Relaxed structures: Nb5S2

In Nb5S2, every S atom was replaced by O or Te. Each began in the structure of Nb5S2, and the atoms and the lattice relaxed within its symmetry.

Nb5S2 (I4/mmm), relaxed in rVV10 (our DFT code):
{"group": "I4/mmm", "cell": {"a": 3.349, "c": 22.402}, "sites": [["Nb", "2a", 0, 0, 0], ["Nb", "4e", 0, 0, 0.1519], ["Nb", "4e", 0, 0, 0.4272], ["S", "4e", 0, 0, 0.3048]]}

Nb5S2 (I4/mmm), relaxed in vdW-DF3-opt1 (Quantum ESPRESSO):
{"group": "I4/mmm", "cell": {"a": 3.305, "c": 21.491}, "sites": [["Nb", "2a", 0, 0, 0], ["Nb", "4e", 0, 0, 0.1565], ["Nb", "4e", 0, 0, 0.4256], ["S", "4e", 0, 0, 0.3006]]}

Nb5S2 (I4/mmm), relaxed in r2SCAN+D3(BJ) (our DFT code):
{"group": "I4/mmm", "cell": {"a": 3.312, "c": 21.605}, "sites": [["Nb", "2a", 0, 0, 0], ["Nb", "4e", 0, 0, 0.1562], ["Nb", "4e", 0, 0, 0.4256], ["S", "4e", 0, 0, 0.3018]]}

Nb5S2 (I4/mmm), relaxed in HSE06+D3(BJ) (our DFT code):
{"group": "I4/mmm", "cell": {"a": 3.264, "c": 20.908}, "sites": [["Nb", "2a", 0, 0, 0], ["Nb", "4e", 0, 0, 0.1599], ["Nb", "4e", 0, 0, 0.424], ["S", "4e", 0, 0, 0.2974]]}

Nb5S2 (I4/mmm), relaxed in vdW-DF-C09 (SIESTA):
{"group": "I4/mmm", "cell": {"a": 3.305, "c": 21.362}, "sites": [["Nb", "2a", 0, 0, 0], ["Nb", "4e", 0, 0, 0.1572], ["Nb", "4e", 0, 0, 0.4254], ["S", "4e", 0, 0, 0.2992]]}

Nb5O2 (I4/mmm), relaxed in HSE06+D3(BJ) (our DFT code):
{"group": "I4/mmm", "cell": {"a": 3.118, "c": 19.165}, "sites": [["Nb", "2a", 0, 0, 0], ["Nb", "4e", 0, 0, 0.1802], ["Nb", "4e", 0, 0, 0.4142], ["O", "4e", 0, 0, 0.2987]]}

Nb5Te2 (I4/mmm), relaxed in vdW-DF3-opt1 (Quantum ESPRESSO):
{"group": "I4/mmm", "cell": {"a": 3.427, "c": 24.813}, "sites": [["Nb", "2a", 0, 0, 0], ["Nb", "4e", 0, 0, 0.1252], ["Nb", "4e", 0, 0, 0.4367], ["Te", "4e", 0, 0, 0.3128]]}

Nb5Te2 (I4/mmm), relaxed in HSE06+D3(BJ) (our DFT code):
{"group": "I4/mmm", "cell": {"a": 3.381, "c": 23.647}, "sites": [["Nb", "2a", 0, 0, 0], ["Nb", "4e", 0, 0, 0.131], ["Nb", "4e", 0, 0, 0.4342], ["Te", "4e", 0, 0, 0.3077]]}

Nb5Te2 (I4/mmm), relaxed in vdW-DF-C09 (SIESTA):
{"group": "I4/mmm", "cell": {"a": 3.422, "c": 24.835}, "sites": [["Nb", "2a", 0, 0, 0], ["Nb", "4e", 0, 0, 0.1248], ["Nb", "4e", 0, 0, 0.4368], ["Te", "4e", 0, 0, 0.312]]}
